Relaxed surfaces of BIr3GaIn2 (Amm2)

Miller indices refer to the conventional cell with roughly a = 2.9 Å, b = 12.1 Å, c = 6.4 Å. A slab's termination, or an adsorbate's site, needn't be the most stable one. Unless it was free, the lattice is the bulk crystal's, which may come from another functional.

A (001) slab (6 B, 6 Ga, 12 In and 18 Ir atoms), relaxed in RPBE with the first 16 atoms held:
42
Lattice="5.8045 0 0 0 12.1688 0 0 0 24.2516" pbc="T T F"
Ga 1.451 6.084 10.474
Ga 4.353 6.084 10.474
B 1.451 0 11.056
B 4.353 0 11.056
Ir 0 1.416 11.929
Ir 2.902 1.416 11.929
Ir 0 10.753 11.929
Ir 2.902 10.753 11.929
Ir 0 6.084 12.654
Ir 2.902 6.084 12.654
In 1.451 3.569 12.942
In 4.353 3.569 12.942
In 1.451 8.6 12.942
In 4.353 8.6 12.942
Ga 1.451 0 13.778
Ga 4.353 0 13.778
Ga 4.353 0 7.397
B 1.451 6.084 8.134
B 4.353 6.084 8.111
In 1.451 2.275 8.594
Ir 0.002 4.674 8.626
Ir 2.901 4.674 8.626
Ir 0.002 7.494 8.626
Ir 2.901 7.494 8.626
In 1.451 9.894 8.594
Ir 0.025 0 9.383
Ir 2.877 0 9.383
In 4.353 2.553 9.698
In 4.353 9.616 9.698
B 1.451 6.084 14.33
B 4.353 6.084 14.488
Ir 2.904 4.629 15.212
Ir 5.803 4.629 15.212
Ir 2.904 7.54 15.212
Ir 5.803 7.54 15.212
Ir 2.921 0 15.848
Ir 5.786 0 15.848
In 1.451 2.35 16.036
In 1.451 9.818 16.036
In 4.353 2.401 16.15
In 4.353 9.768 16.15
Ga 1.451 6.084 16.843

A (001) slab (6 B, 6 Ga, 12 In and 18 Ir atoms), relaxed in RPBE with the first 27 atoms held:
42
Lattice="5.8045 0 0 0 12.1688 0 0 0 24.2516" pbc="T T F"
Ga 4.353 0 6.147
B 1.451 6.084 6.884
B 4.353 6.084 6.861
In 1.451 2.275 7.344
In 1.451 9.894 7.344
Ir 0.002 4.674 7.376
Ir 2.901 4.674 7.376
Ir 0.002 7.494 7.376
Ir 2.901 7.494 7.376
Ir 0.025 0 8.133
Ir 2.877 0 8.133
In 4.353 2.553 8.448
In 4.353 9.616 8.448
Ga 1.451 6.084 9.224
Ga 4.353 6.084 9.224
B 1.451 0 9.806
B 4.353 0 9.806
Ir 0 1.416 10.679
Ir 2.902 1.416 10.679
Ir 0 10.753 10.679
Ir 2.902 10.753 10.679
Ir 0 6.084 11.404
Ir 2.902 6.084 11.404
In 1.451 3.569 11.692
In 4.353 3.569 11.692
In 1.451 8.6 11.692
In 4.353 8.6 11.692
Ga 4.353 0 12.418
Ga 1.451 0 12.45
B 1.451 6.084 13.078
B 4.353 6.084 13.239
Ir 2.904 4.628 13.96
Ir 5.803 4.628 13.96
Ir 2.904 7.541 13.96
Ir 5.803 7.541 13.96
Ir 2.93 0 14.52
Ir 5.777 0 14.52
In 1.451 2.334 14.756
In 1.451 9.835 14.756
In 4.353 2.391 14.869
In 4.353 9.778 14.869
Ga 1.451 6.084 15.59

A (001) slab (6 B, 6 Ga, 12 In and 18 Ir atoms), relaxed in RPBE with the first 27 atoms held:
42
Lattice="5.8045 0 0 0 12.1688 0 0 0 24.2516" pbc="T T F"
Ga 1.451 6.084 6.158
In 4.353 2.401 6.851
In 4.353 9.768 6.851
In 1.451 2.35 6.965
In 1.451 9.818 6.965
Ir 2.921 0 7.154
Ir 5.786 0 7.154
Ir 2.904 4.629 7.789
Ir 5.803 4.629 7.789
Ir 2.904 7.54 7.789
Ir 5.803 7.54 7.789
B 4.353 6.084 8.513
B 1.451 6.084 8.671
Ga 1.451 0 9.224
Ga 4.353 0 9.224
In 1.451 3.569 10.06
In 4.353 3.569 10.06
In 1.451 8.6 10.06
In 4.353 8.6 10.06
Ir 0 6.084 10.348
Ir 2.902 6.084 10.348
Ir 0 1.416 11.073
Ir 2.902 1.416 11.073
Ir 0 10.753 11.073
Ir 2.902 10.753 11.073
B 1.451 0 11.946
B 4.353 0 11.946
Ga 1.451 6.084 12.469
Ga 4.353 6.084 12.472
In 4.353 2.544 13.304
In 4.353 9.625 13.304
Ir 0.025 0 13.618
Ir 2.877 0 13.618
Ir 0.002 4.676 14.333
Ir 2.901 4.676 14.333
Ir 0.002 7.493 14.333
Ir 2.901 7.493 14.333
In 1.451 2.28 14.39
In 1.451 9.889 14.39
B 1.451 6.084 14.82
B 4.353 6.084 14.844
Ga 4.353 0 15.605

A (001) slab with H added as an adsorbate (6 B, 6 Ga, 1 H, 12 In and 18 Ir atoms), relaxed in RPBE with the first 27 atoms held:
43
Lattice="5.8045 0 0 0 12.1688 0 0 0 24.2516" pbc="T T F"
Ga 1.451 6.084 6.158
In 4.353 2.401 6.851
In 4.353 9.768 6.851
In 1.451 2.35 6.965
In 1.451 9.818 6.965
Ir 2.921 0 7.154
Ir 5.786 0 7.154
Ir 2.904 4.629 7.789
Ir 5.803 4.629 7.789
Ir 2.904 7.54 7.789
Ir 5.803 7.54 7.789
B 4.353 6.084 8.513
B 1.451 6.084 8.671
Ga 1.451 0 9.224
Ga 4.353 0 9.224
In 1.451 3.569 10.06
In 4.353 3.569 10.06
In 1.451 8.6 10.06
In 4.353 8.6 10.06
Ir 0 6.084 10.348
Ir 2.902 6.084 10.348
Ir 0 1.416 11.073
Ir 2.902 1.416 11.073
Ir 0 10.753 11.073
Ir 2.902 10.753 11.073
B 1.451 0 11.946
B 4.353 0 11.946
Ga 1.451 6.092 12.472
Ga 4.353 6.082 12.476
In 4.353 2.528 13.328
In 4.353 9.642 13.331
Ir 2.924 -0.001 13.616
Ir 5.782 -0.001 13.616
Ir 0.003 4.673 14.33
Ir 2.9 4.673 14.33
Ir 0.003 7.496 14.331
Ir 2.9 7.496 14.331
In 1.451 2.237 14.425
In 1.451 9.931 14.427
B 1.451 6.084 14.82
B 4.353 6.083 14.835
Ga 4.353 0.006 15.655
H 4.353 0.016 17.224

A (001) slab with H added as an adsorbate (6 B, 6 Ga, 1 H, 12 In and 18 Ir atoms), relaxed in RPBE with the first 27 atoms held:
43
Lattice="5.8045 0 0 0 12.1688 0 0 0 24.2516" pbc="T T F"
Ga 1.451 6.084 6.158
In 4.353 2.401 6.851
In 4.353 9.768 6.851
In 1.451 2.35 6.965
In 1.451 9.818 6.965
Ir 2.921 0 7.154
Ir 5.786 0 7.154
Ir 2.904 4.629 7.789
Ir 5.803 4.629 7.789
Ir 2.904 7.54 7.789
Ir 5.803 7.54 7.789
B 4.353 6.084 8.513
B 1.451 6.084 8.671
Ga 1.451 0 9.224
Ga 4.353 0 9.224
In 1.451 3.569 10.06
In 4.353 3.569 10.06
In 1.451 8.6 10.06
In 4.353 8.6 10.06
Ir 0 6.084 10.348
Ir 2.902 6.084 10.348
Ir 0 1.416 11.073
Ir 2.902 1.416 11.073
Ir 0 10.753 11.073
Ir 2.902 10.753 11.073
B 1.451 0 11.946
B 4.353 0 11.946
Ga 1.485 5.899 12.45
Ga 4.318 6.08 12.476
In 4.349 2.567 13.291
In 4.364 9.6 13.271
Ir 0.026 0 13.616
Ir 2.881 0.026 13.615
Ir 5.793 4.755 14.305
In 1.437 2.298 14.366
Ir 2.889 4.688 14.362
Ir 2.886 7.51 14.385
In 1.479 9.931 14.432
Ir 5.784 7.574 14.625
B 1.451 6.115 14.864
B 4.32 6.107 14.891
Ga 4.357 12.151 15.598
H 5.473 8.532 15.856

A (001) slab with S added as an adsorbate (6 B, 6 Ga, 12 In, 18 Ir and 1 S atoms), relaxed in RPBE with the first 27 atoms held:
43
Lattice="5.8045 0 0 0 12.1688 0 0 0 24.2516" pbc="T T F"
Ga 1.451 6.084 6.158
In 4.353 2.401 6.851
In 4.353 9.768 6.851
In 1.451 2.35 6.965
In 1.451 9.818 6.965
Ir 2.921 0 7.154
Ir 5.786 0 7.154
Ir 2.904 4.629 7.789
Ir 5.803 4.629 7.789
Ir 2.904 7.54 7.789
Ir 5.803 7.54 7.789
B 4.353 6.084 8.513
B 1.451 6.084 8.671
Ga 1.451 0 9.224
Ga 4.353 0 9.224
In 1.451 3.569 10.06
In 4.353 3.569 10.06
In 1.451 8.6 10.06
In 4.353 8.6 10.06
Ir 0 6.084 10.348
Ir 2.902 6.084 10.348
Ir 0 1.416 11.073
Ir 2.902 1.416 11.073
Ir 0 10.753 11.073
Ir 2.902 10.753 11.073
B 1.451 0 11.946
B 4.353 0 11.946
Ga 1.451 5.726 12.376
Ga 4.353 5.755 12.381
In 4.353 9.375 13.141
In 4.353 2.658 13.445
Ir 2.904 0.139 13.606
Ir 5.802 0.139 13.606
In 1.451 2.499 14.314
Ir 0.026 5.072 14.373
Ir 2.877 5.072 14.373
In 1.451 10.221 14.666
B 4.353 6.399 14.906
B 1.451 6.488 14.999
Ir 2.977 7.904 15.232
Ir 5.73 7.904 15.232
Ga 4.353 11.487 15.458
S 4.353 9.333 16.567

A (001) slab with S added as an adsorbate (6 B, 6 Ga, 12 In, 18 Ir and 1 S atoms), relaxed in RPBE with the first 27 atoms held:
43
Lattice="5.8045 0 0 0 12.1688 0 0 0 24.2516" pbc="T T F"
Ga 4.353 0 6.147
B 1.451 6.084 6.884
B 4.353 6.084 6.861
In 1.451 2.275 7.344
In 1.451 9.894 7.344
Ir 0.002 4.674 7.376
Ir 2.901 4.674 7.376
Ir 0.002 7.494 7.376
Ir 2.901 7.494 7.376
Ir 0.025 0 8.133
Ir 2.877 0 8.133
In 4.353 2.553 8.448
In 4.353 9.616 8.448
Ga 1.451 6.084 9.224
Ga 4.353 6.084 9.224
B 1.451 0 9.806
B 4.353 0 9.806
Ir 0 1.416 10.679
Ir 2.902 1.416 10.679
Ir 0 10.753 10.679
Ir 2.902 10.753 10.679
Ir 0 6.084 11.404
Ir 2.902 6.084 11.404
In 1.451 3.569 11.692
In 4.353 3.569 11.692
In 1.451 8.6 11.692
In 4.353 8.6 11.692
Ga 1.45 0.081 12.409
Ga 4.352 12.106 12.492
B 1.449 6.053 13.065
B 4.351 6.069 13.194
Ir 2.899 4.621 13.948
Ir 5.802 4.621 13.948
Ir 0.003 7.496 13.954
Ir 2.892 7.495 13.954
Ir 0.066 0.04 14.64
Ir 2.83 0.039 14.64
In 1.447 9.81 14.586
In 4.35 2.411 14.761
In 1.449 2.427 14.862
Ga 1.448 6.054 15.599
In 4.35 9.054 15.594
S 4.35 11.523 16.271

A (001) slab (6 B, 6 Ga, 12 In and 18 Ir atoms), relaxed in RPBE with the first 27 atoms held:
42
Lattice="5.8045 0 0 0 12.1688 0 0 0 24.2516" pbc="T T F"
Ga 1.451 6.084 6.158
In 4.353 2.401 6.851
In 4.353 9.768 6.851
In 1.451 2.35 6.965
In 1.451 9.818 6.965
Ir 2.921 0 7.154
Ir 5.786 0 7.154
Ir 2.904 4.629 7.789
Ir 5.803 4.629 7.789
Ir 2.904 7.54 7.789
Ir 5.803 7.54 7.789
B 4.353 6.084 8.513
B 1.451 6.084 8.671
Ga 1.451 0 9.224
Ga 4.353 0 9.224
In 1.451 3.569 10.06
In 4.353 3.569 10.06
In 1.451 8.6 10.06
In 4.353 8.6 10.06
Ir 0 6.084 10.348
Ir 2.902 6.084 10.348
Ir 0 1.416 11.073
Ir 2.902 1.416 11.073
Ir 0 10.753 11.073
Ir 2.902 10.753 11.073
B 1.451 0 11.946
B 4.353 0 11.946
Ga 1.451 5.766 12.408
Ga 4.353 5.791 12.42
In 4.353 9.274 13.029
In 4.353 2.603 13.455
Ir 0.019 0.136 13.605
Ir 2.883 0.136 13.605
In 1.451 2.441 14.375
Ir 2.908 4.914 14.36
Ir 5.799 4.914 14.36
In 1.451 10.16 14.681
B 1.451 6.372 14.825
Ir 0.001 7.79 14.832
Ir 2.901 7.79 14.832
B 4.353 6.344 14.954
Ga 4.353 11.2 15.314
